Relaxed crystal structures

In5Bi2 (C2/m), relaxed in r2SCAN+rVV10:
{"group": "C2/m", "cell": {"a": 16.36, "b": 6.802, "c": 7.671, "beta": 112.56}, "sites": [["In", "4g", 0, 0.2568, 0], ["In", "4i", 0.13, 0, 0.8661], ["In", "4i", 0.4364, 0, 0.6101], ["In", "8j", 0.2146, 0.2744, 0.2776], ["Bi", "4i", 0.0874, 0, 0.423], ["Bi", "4i", 0.3379, 0, 0.1626]]}

TlPb2BiTe4 (P4/mmm), relaxed in r2SCAN+rVV10:
{"group": "P4/mmm", "cell": {"a": 6.44, "c": 6.476}, "sites": [["Bi", "1a", 0, 0, 0], ["Tl", "1c", 0.5, 0.5, 0], ["Pb", "2e", 0, 0.5, 0.5], ["Te", "2f", 0, 0.5, 0], ["Te", "1b", 0, 0, 0.5], ["Te", "1d", 0.5, 0.5, 0.5]]}

Sc4PbBi3 (Pm-3m), relaxed in r2SCAN+rVV10:
{"group": "Pm-3m", "cell": {"a": 5.974}, "sites": [["Pb", "1a", 0, 0, 0], ["Bi", "3c", 0, 0.5, 0.5], ["Sc", "3d", 0.5, 0, 0], ["Sc", "1b", 0.5, 0.5, 0.5]]}

Sc4BiSb3 (Pm-3m), relaxed in r2SCAN+rVV10:
{"group": "Pm-3m", "cell": {"a": 5.892}, "sites": [["Bi", "1a", 0, 0, 0], ["Sb", "3c", 0, 0.5, 0.5], ["Sc", "3d", 0.5, 0, 0], ["Sc", "1b", 0.5, 0.5, 0.5]]}

Sc4BiAs3 (Pm-3m), relaxed in r2SCAN+rVV10:
{"group": "Pm-3m", "cell": {"a": 5.604}, "sites": [["Bi", "1a", 0, 0, 0], ["As", "3c", 0, 0.5, 0.5], ["Sc", "3d", 0.5, 0, 0], ["Sc", "1b", 0.5, 0.5, 0.5]]}

Lu4BiSb3 (Pm-3m), relaxed in r2SCAN+rVV10:
{"group": "Pm-3m", "cell": {"a": 6.078}, "sites": [["Bi", "1a", 0, 0, 0], ["Sb", "3c", 0, 0.5, 0.5], ["Lu", "3d", 0.5, 0, 0], ["Lu", "1b", 0.5, 0.5, 0.5]]}

Sc4BiSb3 (Pm-3m), relaxed in r2SCAN:
{"group": "Pm-3m", "cell": {"a": 5.916}, "sites": [["Bi", "1a", 0, 0, 0], ["Sb", "3c", 0, 0.5, 0.5], ["Sc", "3d", 0.5, 0, 0], ["Sc", "1b", 0.5, 0.5, 0.5]]}

Tl2Bi3Te5 (R-3m), relaxed in r2SCAN:
{"group": "R-3m", "cell": {"a": 4.67, "c": 56.236}, "sites": [["Bi", "3a", 0, 0, 0], ["Te", "6c", 0, 0, 0.1059], ["Bi", "6c", 0, 0, 0.199], ["Te", "6c", 0, 0, 0.3029], ["Tl", "6c", 0, 0, 0.4006], ["Te", "3b", 0, 0, 0.5]]}

Sc5BiSb4 (I4/m), relaxed in r2SCAN+rVV10:
{"group": "I4/m", "cell": {"a": 9.301, "c": 5.888}, "sites": [["Bi", "2a", 0, 0, 0], ["Sb", "8h", 0.2005, 0.3985, 0], ["Sc", "2b", 0, 0, 0.5], ["Sc", "8h", 0.3042, 0.1007, 0]]}

Sc5BiSb4 (P63/mmc), relaxed in r2SCAN+rVV10:
{"group": "P6_3/mmc", "cell": {"a": 4.159, "c": 34.081}, "sites": [["Sc", "2a", 0, 0, 0], ["Sb", "4f", "1/3", "2/3", 0.0495], ["Sc", "4f", "2/3", "1/3", 0.0985], ["Sb", "4e", 0, 0, 0.1484], ["Sc", "4f", "1/3", "2/3", 0.1967], ["Bi", "2d", "2/3", "1/3", 0.25]]}

Sc5BiSb4 (P63/mmc), relaxed in r2SCAN+rVV10:
{"group": "P6_3/mmc", "cell": {"a": 4.153, "c": 34.798}, "sites": [["Sc", "2a", 0, 0, 0], ["Sb", "4f", "1/3", "2/3", 0.0497], ["Sc", "4e", 0, 0, 0.0992], ["Sb", "4f", "2/3", "1/3", 0.1491], ["Sc", "4e", 0, 0, 0.1984], ["Bi", "2c", "1/3", "2/3", 0.25]]}
